Relaxed surfaces of Te3Sb4As2 (P-3m1)

Miller indices refer to the conventional cell with roughly a = 4.2 Å, c = 17.7 Å. A slab's termination, or an adsorbate's site, needn't be the most stable one. Unless it was free, the lattice is the bulk crystal's, which may come from another functional.

A (0001) slab (2 As, 4 Sb and 3 Te atoms), relaxed in r2SCAN+D4 with the first 3 atoms held:
9
Lattice="4.1724 0 0 -2.0862 3.6134 0 0 0 29.2694" pbc="T T F"
Sb 0 2.409 12.947
Te 2.086 1.204 14.698
Sb 0 0 17.372
Te 0 2.409 7.149
Sb 2.086 1.204 8.883
Te 0 0 10.914
As 0 2.409 18.713
As 2.086 1.204 20.803
Sb 0 0 22.165

A (01-13) slab (16 As, 32 Sb and 24 Te atoms), relaxed in r2SCAN+D4 with the first 18 atoms held:
72
Lattice="8.3448 0 0 -2.0862 20.7242 0 0 0 26.3795" pbc="T T F"
Sb 2.086 7.39 13.08
Sb 6.259 7.39 13.08
Sb 2.086 2.358 13.342
Sb 6.259 2.358 13.342
As 2.086 11.562 13.346
As 6.259 11.562 13.346
Te 2.086 16.243 13.299
Te 6.259 16.243 13.299
Te 0 0 13.376
Te 4.172 0 13.376
As 0 9.163 13.405
As 4.172 9.163 13.405
Sb 0 18.366 13.41
Sb 4.172 18.366 13.41
Te 0 4.481 13.452
Te 4.172 4.481 13.452
Sb 0 13.335 13.671
Sb 4.172 13.335 13.671
As 1.45 7.587 6.698
As 6.715 8.296 6.733
Te 2.28 12.349 6.917
Te 6.415 12.287 6.917
Te 2.197 16.908 7.112
Te 6.383 16.939 7.115
Te 0.102 0.704 7.217
Te 4.274 0.709 7.215
Sb 0.157 14.224 7.208
Sb 4.346 14.323 7.194
Sb 4.282 19.144 7.236
Sb 0.1 19.211 7.236
As 3.672 6.779 7.344
As -0.452 6.164 7.367
Sb 4.427 9.328 7.622
Sb 0.279 9.853 7.677
Sb 4.035 5.931 9.877
Sb 0.056 0.946 10.007
Sb 4.224 0.935 9.998
Sb -0.087 5.891 10.003
Te 4.277 14.478 10.042
Te 6.314 2.984 10.146
Te 0.104 14.463 10.071
Sb 6.351 16.642 10.054
Sb 2.173 16.652 10.051
Te 0.093 19.059 10.1
Te 4.259 19.05 10.101
Te 2.139 2.988 10.153
As 4.272 9.812 10.313
As 6.172 7.573 10.447
As 0.074 9.886 10.364
As 2.001 7.601 10.458
Sb 2.159 11.612 10.613
Sb 6.304 11.616 10.604
Sb 4.172 9.042 16.089
Sb -0.002 9.078 16.147
As 4.164 13.026 16.225
Te 0 18.316 16.232
Te 4.175 18.313 16.232
Te 2.092 2.057 16.278
Te 6.257 2.058 16.277
Sb 0.003 4.588 16.323
Sb 4.175 4.61 16.322
As 2.146 10.801 16.326
As 6.206 10.802 16.324
Sb 2.082 20.521 16.276
Sb 6.254 20.534 16.277
As -0.007 12.956 16.36
Te 2.08 6.544 16.705
Te 6.271 6.543 16.706
Sb 2.131 14.271 17.485
Sb 6.201 14.273 17.48
Sb 2.676 11.735 18.851
Sb 5.676 11.74 18.852

A (01-15) slab (10 As, 20 Sb and 15 Te atoms), relaxed in r2SCAN+D4 with the first 15 atoms held:
45
Lattice="4.1724 0 0 -2.0862 25.2665 0 0 0 26.4204" pbc="T T F"
Sb 2.086 12.262 11.122
Sb 0 0.305 11.292
Te 0 23.486 11.702
Te 0 9.532 12.192
Sb 2.086 7.446 12.602
Sb 2.086 20.756 12.772
As 0 18.957 12.889
Te 0 5.168 13.21
As 2.086 16.645 13.531
Sb 0 14.846 13.648
Sb 2.086 2.889 13.818
Te 0 0.803 14.228
Te 2.086 12.116 14.718
Sb 0 10.03 15.128
Sb 0 23.339 15.298
Te 0 4.028 7.202
Sb 2.086 1.95 7.635
Sb 2.086 15.783 7.969
As 0 14.052 8.238
Te 2.086 24.954 8.232
As 2.086 11.252 8.678
Sb 0 22.719 8.937
Sb 0 9.555 8.975
Te 2.086 6.865 9.622
Te 2.086 20.756 9.686
Sb 0 4.818 10.022
Sb 0 18.152 10.287
Te 2.086 2.499 10.595
As 2.086 16.444 10.575
As 0 13.973 10.721
As 2.086 21.628 15.7
Te 2.086 7.836 15.826
As 0 19.158 15.846
Sb 2.086 17.449 16.133
Sb 0 5.517 16.399
Te 0 14.846 16.735
Te 2.086 3.47 16.798
Sb 0 0.78 17.446
Sb 2.086 12.882 17.483
As 0 24.349 17.743
Te 0 10.648 18.189
As 2.086 21.55 18.183
Sb 0 19.819 18.451
Sb 2.086 8.386 18.785
Te 0 6.307 19.218

A (01-13) slab (16 As, 32 Sb and 24 Te atoms), relaxed in r2SCAN+D4 with the first 18 atoms held:
72
Lattice="4.1724 0 0 0 41.4483 0 0 0 26.5986" pbc="T T F"
Sb 0 9.28 13.299
Sb 2.086 30.004 13.299
Te 0 18.133 13.518
Te 2.086 38.858 13.518
Te 2.086 1.89 13.595
Sb 0 4.248 13.561
As 2.086 11.053 13.624
As 0 13.452 13.565
Sb 2.086 20.256 13.629
Te 0 22.614 13.595
Sb 2.086 24.973 13.561
As 0 31.777 13.624
As 2.086 34.176 13.565
Sb 0 40.98 13.629
Te 2.086 6.371 13.671
Te 0 27.095 13.671
Sb 2.086 15.225 13.89
Sb 0 35.949 13.89
As 2.086 30.748 7.004
Te 2.086 34.825 7.152
Sb 0 0.221 7.334
Te 0 18.874 7.347
Sb 2.086 21.252 7.284
Te 2.086 39.319 7.337
Te 2.086 2.338 7.35
Sb 0 5.414 7.444
Te 0 23.377 7.383
Te 0 14.258 7.48
Sb 2.086 16.322 7.528
Sb 0 36.829 7.469
As 2.086 7.164 7.596
As 0 29.311 7.564
As 0 9.705 7.786
Sb 2.086 11.421 7.765
Sb 0 32.376 7.886
Sb 0 28.63 10.099
Te 0 4.626 10.246
Sb 2.086 7.5 10.245
Sb 0 18.818 10.228
Sb 0 23.651 10.239
Te 0 0.097 10.297
Sb 2.086 2.463 10.325
As 0 9.268 10.264
Te 2.086 16.587 10.34
Te 2.086 21.055 10.256
Te 2.086 25.675 10.258
Te 0 36.966 10.336
Sb 2.086 39.124 10.292
As 2.086 11.852 10.42
Sb 0 13.601 10.486
As 0 32.514 10.548
As 2.086 30.285 10.662
Sb 2.086 34.253 10.856
As 0 13.061 16.054
Sb 2.086 11.359 16.274
Sb 0 31.729 16.337
Sb 0 17.405 16.395
Te 0 4.034 16.461
Sb 2.086 6.566 16.542
Te 0 8.589 16.458
As 2.086 15.63 16.484
Te 2.086 20.287 16.531
Te 2.086 24.7 16.452
Sb 0 27.266 16.537
As 2.086 33.46 16.528
As 0 35.638 16.526
Te 0 41.007 16.497
Sb 2.086 1.692 16.604
Sb 0 22.448 16.55
Te 2.086 29.208 16.89
Sb 2.086 36.942 17.682
Sb 2.086 34.41 19.039

A (01-16) slab (10 As, 20 Sb and 15 Te atoms), relaxed in r2SCAN+D4 with the first 15 atoms held:
45
Lattice="4.1724 0 0 0 27.9646 0 0 0 25.2534" pbc="T T F"
Te 2.086 26.512 10.831
Sb 2.086 7.817 10.893
As 2.086 17.062 10.988
Sb 0 15.281 11.267
Te 0 5.603 11.705
Sb 0 23.889 12.143
As 2.086 22.108 12.422
Sb 2.086 3.388 12.516
Te 2.086 12.659 12.579
Te 0 1.348 13.113
Sb 0 10.619 13.175
As 0 19.863 13.27
Sb 2.086 18.083 13.549
Te 2.086 8.404 13.987
Sb 2.086 26.69 14.425
Te 0 27.705 7.298
Sb 0 18.524 7.886
Te 2.086 6.869 8.057
Sb 2.086 25.585 8.163
As 2.086 16.896 8.443
Sb 0 4.935 8.495
As 0 14.049 8.943
Te 0 23.64 9.186
Te 2.086 2.748 9.602
Sb 2.086 12.403 9.598
Sb 2.086 21.119 9.909
Sb 0 0.575 9.973
Te 0 9.719 10.104
As 0 19.454 10.403
Te 0 15.506 14.64
Sb 0 6.164 14.739
As 0 25.04 15.046
As 2.086 22.529 15.428
Te 2.086 4.288 15.599
Sb 2.086 13.584 15.726
Sb 0 20.834 15.816
Sb 0 1.694 16.042
Te 0 11.441 16.056
As 2.086 0.055 16.692
Sb 2.086 9.118 17.043
Te 2.086 18.339 17.035
Sb 0 16.369 17.281
As 0 25.207 17.507
Te 0 7.224 17.618
Sb 2.086 23.497 17.935

A (01-12) slab (16 As, 32 Sb and 24 Te atoms), relaxed in r2SCAN+D4 with the first 22 atoms held:
72
Lattice="8.3448 0 0 0 19.0842 0 0 0 27.6572" pbc="T T F"
As 2.086 10.406 11.992
As 6.259 10.406 11.992
As 0 12.783 12.321
As 4.172 12.783 12.321
Sb 2.086 14.48 12.928
Sb 6.259 14.48 12.928
Te 0 17.411 13.03
Te 4.172 17.411 13.03
Sb 2.086 0.404 13.482
Sb 6.259 0.404 13.482
Te 0 2.737 13.829
Te 4.172 2.737 13.829
Sb 2.086 5.07 14.175
Sb 6.259 5.07 14.175
Te 0 7.146 14.627
Te 4.172 7.146 14.627
Sb 2.086 10.077 14.729
Sb 6.259 10.077 14.729
As 0 11.774 15.336
As 4.172 11.774 15.336
As 2.086 14.151 15.665
As 6.259 14.151 15.665
Te 0 18.577 7.098
Sb 2.046 1.65 7.406
Sb 6.299 1.65 7.406
Te 0 3.586 7.617
Te 4.172 3.973 7.792
Sb 2.084 7.078 8.447
Sb 6.261 7.078 8.447
As 4.172 8.726 8.902
As 0 8.783 8.901
As 2.094 11.22 9.478
As 6.251 11.22 9.478
Sb 0 12.899 9.616
Sb 4.172 12.918 9.615
Te 2.064 15.726 9.648
Te 6.28 15.726 9.648
Sb 0 17.781 9.911
Sb 4.172 17.565 10.079
Te 2.116 1.189 10.414
Te 6.229 1.189 10.414
Sb 4.172 3.666 10.6
Sb 0 3.289 10.818
Te 2.043 5.717 11.037
Te 6.302 5.717 11.037
Sb 4.172 8.619 11.608
Sb 0 8.656 11.566
Sb 0 15.939 16.05
Sb 4.172 15.902 16.091
Te 2.129 18.841 16.621
Te 6.216 18.841 16.621
Sb 4.172 2.184 16.839
Sb 0 1.808 17.057
Te 2.057 4.285 17.243
Te 6.288 4.285 17.243
Sb 0 6.992 17.578
Sb 4.172 6.776 17.746
Te 2.108 8.832 18.009
Te 6.237 8.832 18.009
Sb 0 11.64 18.042
Sb 4.172 11.659 18.041
As 2.078 13.337 18.179
As 6.266 13.337 18.179
As 0 15.831 18.756
As 4.172 15.775 18.756
Sb 2.089 17.48 19.21
Sb 6.256 17.48 19.21
Te 0 1.5 19.865
Te 4.172 1.887 20.04
Sb 2.127 3.824 20.251
Sb 6.218 3.824 20.251
Te 4.172 5.98 20.56

A (0 1 -1 12) slab (16 As, 32 Sb and 24 Te atoms), relaxed in r2SCAN+D4 with the first 44 atoms held:
72
Lattice="4.1724 0 0 0 46.8202 0 0 0 29.9793" pbc="T T F"
Sb 2.086 34.347 11.617
Te 0 43.164 12.322
Sb 0 11.92 12.397
As 0 32.725 12.405
Sb 0 1.466 12.518
Te 0 6.693 12.457
As 0 27.48 12.51
Te 0 17.042 12.593
Sb 0 37.693 12.981
Sb 2.086 25.859 13.297
Te 2.086 46.51 13.685
Te 2.086 10.039 13.82
Sb 2.086 15.266 13.76
As 2.086 36.072 13.768
Sb 2.086 4.812 13.881
As 2.086 30.827 13.873
Te 2.086 20.389 13.956
Sb 2.086 41.04 14.344
Sb 0 29.205 14.66
Te 0 3.036 15.048
Sb 0 18.613 15.123
As 0 39.418 15.131
Sb 0 8.159 15.244
Te 0 13.386 15.184
As 0 34.173 15.236
Te 0 23.735 15.319
Sb 0 44.386 15.707
Sb 2.086 32.552 16.024
Te 2.086 6.383 16.411
Te 2.086 16.732 16.547
Sb 2.086 21.959 16.486
As 2.086 42.765 16.494
Sb 2.086 11.505 16.607
As 2.086 37.52 16.599
Te 2.086 27.081 16.682
Sb 2.086 0.912 17.07
Sb 0 35.898 17.387
Te 0 9.729 17.775
Sb 0 25.305 17.849
Te 0 20.078 17.91
As 0 46.111 17.858
Sb 0 14.852 17.97
As 0 40.866 17.962
Sb 0 4.259 18.433
Te 0 3.57 7.24
Te 2.086 7.074 8.444
Sb 2.086 1.751 8.534
Sb 0 5.268 9.521
Te 0 46.743 9.778
Te 0 10.354 9.89
Sb 0 31.112 10.285
Te 2.086 3.332 10.979
Sb 2.086 8.557 11.009
Te 2.086 13.699 11.245
Sb 2.086 44.826 11.314
As 2.086 29.79 11.369
Sb 2.086 39.225 18.762
Te 2.086 13.072 19.116
As 2.086 2.711 19.347
Te 2.086 23.462 19.272
Sb 2.086 18.146 19.405
As 2.086 43.967 19.354
Sb 2.086 7.478 19.571
Sb 0 42.394 20.193
As 0 5.984 20.426
Sb 0 21.575 20.442
Te 0 16.369 20.513
As 0 0.231 20.636
Sb 2.086 45.544 21.551
Te 2.086 19.813 21.738
As 2.086 3.437 21.805
Sb 0 1.98 22.711

A (0 1 -1 10) slab (14 As, 28 Sb and 21 Te atoms), relaxed in r2SCAN+D4 with the first 37 atoms held:
63
Lattice="4.1724 0 0 0 40.2199 0 0 0 29.8624" pbc="T T F"
Te 0 36.396 11.814
Te 2.086 13.563 11.901
Sb 0 30.894 12.101
Sb 0 1.274 12.357
As 2.086 23.983 12.525
Te 0 6.493 12.651
As 2.086 29.223 12.776
Sb 0 11.712 12.945
Sb 0 22.312 13.201
Te 2.086 39.642 13.401
Te 0 16.809 13.487
Sb 2.086 34.14 13.687
Sb 2.086 4.52 13.944
As 0 27.229 14.112
Te 2.086 9.739 14.238
As 0 32.469 14.363
Sb 2.086 14.958 14.532
Sb 2.086 25.558 14.788
Te 0 2.669 14.988
Te 2.086 20.055 15.074
Sb 0 37.386 15.274
Sb 0 7.766 15.531
As 2.086 30.475 15.699
Te 0 12.985 15.825
As 2.086 35.715 15.95
Sb 0 18.204 16.119
Sb 0 28.804 16.375
Te 2.086 5.915 16.575
Te 0 23.302 16.661
Sb 2.086 0.413 16.861
Sb 2.086 11.013 17.118
As 0 33.722 17.286
Te 2.086 16.232 17.411
As 0 38.961 17.537
Sb 2.086 21.45 17.705
Sb 2.086 32.05 17.962
Te 0 9.161 18.162
Te 0 3.737 7.236
Sb 2.086 1.824 8.404
Te 2.086 7.149 8.675
Te 0 40.136 9.508
Sb 0 5.269 9.622
Te 0 10.321 10.334
Sb 2.086 27.757 10.557
Te 2.086 3.242 10.946
Sb 2.086 38.123 10.922
Sb 2.086 8.45 11.333
As 0 26.365 11.55
Sb 0 3.383 18.546
Sb 0 14.197 18.772
As 2.086 36.696 18.893
Te 0 19.517 18.999
As 2.086 1.85 19.422
Sb 0 35.071 19.621
Sb 2.086 6.644 19.766
Te 2.086 12.35 19.758
Sb 2.086 17.552 20.041
As 0 39.651 20.428
As 0 5.115 20.541
Te 0 15.706 21.211
Sb 2.086 38.075 21.213
As 2.086 2.5 21.906
Sb 0 0.961 22.67

A (0 1 -1 10) slab (14 As, 28 Sb and 21 Te atoms), relaxed in r2SCAN+D4 with the first 23 atoms held:
63
Lattice="4.1724 0 0 0 40.2199 0 0 0 25.3018" pbc="T T F"
Sb 2.086 38.247 10.77
As 0 20.736 10.939
Te 2.086 3.246 11.064
As 0 25.976 11.19
Sb 2.086 8.465 11.358
Sb 2.086 19.065 11.614
Te 0 36.396 11.814
Te 2.086 13.563 11.901
Sb 0 30.894 12.101
Sb 0 1.274 12.357
As 2.086 23.983 12.525
Te 0 6.493 12.651
As 2.086 29.223 12.776
Sb 0 11.712 12.945
Sb 0 22.312 13.201
Te 2.086 39.642 13.401
Te 0 16.809 13.487
Sb 2.086 34.14 13.687
Sb 2.086 4.52 13.944
As 0 27.229 14.112
Te 2.086 9.739 14.238
As 0 32.469 14.363
Sb 2.086 14.958 14.532
Te 0 3.647 7.253
Sb 2.086 21.563 7.516
Te 2.086 36.889 8.033
As 0 14.379 8.144
Sb 2.086 31.648 8.154
Sb 2.086 1.879 8.266
As 0 20.127 8.463
Te 2.086 7.029 8.739
Sb 2.086 12.799 8.841
Sb 0 24.727 8.84
Te 0 29.79 8.811
Sb 0 35.103 9.033
As 2.086 17.56 9.398
Te 0 40.139 9.616
As 2.086 23.171 9.653
Sb 0 5.247 9.785
Te 0 10.227 10.227
Sb 0 16.014 10.281
Te 2.086 33.118 10.494
Sb 2.086 27.645 10.562
Sb 2.086 25.56 14.74
Te 2.086 20.087 14.808
Sb 0 37.191 15.021
Te 0 2.759 15.075
Sb 0 7.738 15.517
As 2.086 30.034 15.648
Te 0 13.066 15.685
As 2.086 35.645 15.904
Sb 0 18.102 16.269
Sb 2.086 0.186 16.461
Te 0 23.415 16.491
Sb 0 28.478 16.462
Te 2.086 5.956 16.563
As 0 33.078 16.838
Sb 2.086 11.106 17.036
Sb 2.086 21.557 17.147
As 0 38.826 17.157
Te 2.086 16.316 17.269
Sb 2.086 31.642 17.786
Te 0 9.338 18.048

A (0 1 -1 12) slab (16 As, 32 Sb and 24 Te atoms), relaxed in r2SCAN+D4 with the first 38 atoms held:
72
Lattice="4.1724 0 0 0 46.8202 0 0 0 29.0041" pbc="T T F"
Sb 2.086 34.347 11.617
Sb 0 22.513 11.934
Te 0 43.164 12.322
Sb 0 11.92 12.397
As 0 32.725 12.405
Sb 0 1.466 12.518
Te 0 6.693 12.457
As 0 27.48 12.51
Te 0 17.042 12.593
Sb 0 37.693 12.981
Sb 2.086 25.859 13.297
Te 2.086 46.51 13.685
Te 2.086 10.039 13.82
Sb 2.086 15.266 13.76
As 2.086 36.072 13.768
Sb 2.086 4.812 13.881
As 2.086 30.827 13.873
Te 2.086 20.389 13.956
Sb 2.086 41.04 14.344
Sb 0 29.205 14.66
Te 0 3.036 15.048
Sb 0 18.613 15.123
As 0 39.418 15.131
Sb 0 8.159 15.244
Te 0 13.386 15.184
As 0 34.173 15.236
Te 0 23.735 15.319
Sb 0 44.386 15.707
Sb 2.086 32.552 16.024
Te 2.086 6.383 16.411
Te 2.086 16.732 16.547
Sb 2.086 21.959 16.486
As 2.086 42.765 16.494
Sb 2.086 11.505 16.607
As 2.086 37.52 16.599
Te 2.086 27.081 16.682
Sb 2.086 0.912 17.07
Sb 0 35.898 17.387
Te 0 3.551 7.233
Sb 2.086 1.699 8.508
Te 2.086 7.052 8.452
Sb 2.086 28.009 9.022
Sb 0 5.237 9.505
Te 0 46.718 9.755
Te 0 10.346 9.879
As 0 20.794 9.934
As 0 26.621 10.016
Sb 0 31.267 10.164
Sb 2.086 19.321 10.863
Te 2.086 3.279 10.981
Sb 2.086 8.564 11.013
As 2.086 29.763 11.072
Te 2.086 13.692 11.239
As 2.086 24.143 11.158
Sb 2.086 44.836 11.334
Sb 0 25.409 17.67
Te 0 9.733 17.765
As 0 46.102 17.846
As 0 40.482 17.932
Sb 0 14.861 17.991
Te 0 20.146 18.023
Sb 0 4.104 18.141
Sb 2.086 38.978 18.841
As 2.086 43.624 18.988
As 2.086 2.631 19.07
Te 2.086 13.079 19.125
Te 2.086 23.527 19.249
Sb 2.086 18.187 19.499
Sb 0 42.236 19.982
Sb 0 21.726 20.496
Te 0 16.373 20.552
Te 2.086 19.873 21.771
